CaIrPtSiGe (Pmm2)

This crystal was derived from CaIrPtSi2 (P4/nmm; itself a constructed crystal) by making a 1 + 1 superlattice of Si and Ge (100) planes (on the ordered crystal's own axes).

How was it computed?
The geometry is from r2SCAN (our DFT code, 500 eV cutoff) under symmetry constraints. Values from the hybrid HSE06 (our DFT code), the machine-learned potential SevenNet-0 and the hybrid HSE12s (our DFT code) follow a separate relaxation.

Computing times, on virtual CPUs of a shared AMD EPYC server
Method | k-points | One run
r2SCAN (our DFT code) | 8×8×3 | 2 min on 1 CPU
r2SCAN (VASP) | 8×8×3 | not given
r2SCAN+SOC (our DFT code) | 8×8×3 | 3.4 min on 2 CPUs
rMS-RPBEl (VASP) | 8×8×3 | not given
HSE06 (our DFT code) | 8×8×3 | 3 min on 6 CPUs
HSE12s (our DFT code) | 8×8×3 | 2.7 min on 6 CPUs
SevenNet-0 | n/a | under 1 s on 1 CPU
One run is the wall time to compute the 10-atom cell from scratch, at fixed geometry with those k-points, plus any analysis of its bands, orbitals and charges, which differs between methods.

HSE06 tends to make a metal's bands too wide and its moments too large, so a GGA is often nearer to measurement. HSE12s tends to make a metal's bands too wide and its moments too large, so a GGA is often nearer to measurement. HSE12s is a refit of the screened hybrid HSE06, with more exact exchange of half the range. The density of states is a broadened average over interpolated bands, and can be 20% or more from the value at the Fermi level itself. The k-mesh alone can make changes of about 3% in the density of states, so its trend here is hardly resolved.

Where are the atoms?
The crystal is orthorhombic (Pmm2). Its primitive cell in POSCAR format:
CaIrPtSiGe
1.0
-4.1545 0 0
0 0 -4.1495
0 -10.2274 0
Ge Si Ca Ir Pt
2 2 2 2 2
Direct
0 0 0.5026
0.5 0 0.126
0.5 0.5 0.5025
0 0.5 0.8754
0 0.5 0.246
0.5 0 0.7523
0 0 0.9935
0.5 0.5 0.9934
0 0.5 0.6354
0.5 0 0.3729

What is known of its stability?
At 0 K, PBEsol in our DFT code finds no imaginary vibration at the zone centre.

What does the calculation predict?
Method | Formation energy (eV/atom) | Volume per atom (Å³) | Bulk modulus (GPa) | Density of states within 0.4 eV of E_F (states/eV per atom)
r2SCAN | −0.908 | 17.63 | n/a | 0.34
HSE06 | −0.940 | 17.58 | n/a | 0.28
SevenNet-0 | −0.846 | 18.08 | 127 | n/a
HSE12s | n/a | 17.49 | n/a | 0.29

It has no band gap in r2SCAN. It has none in HSE06 or HSE12s either.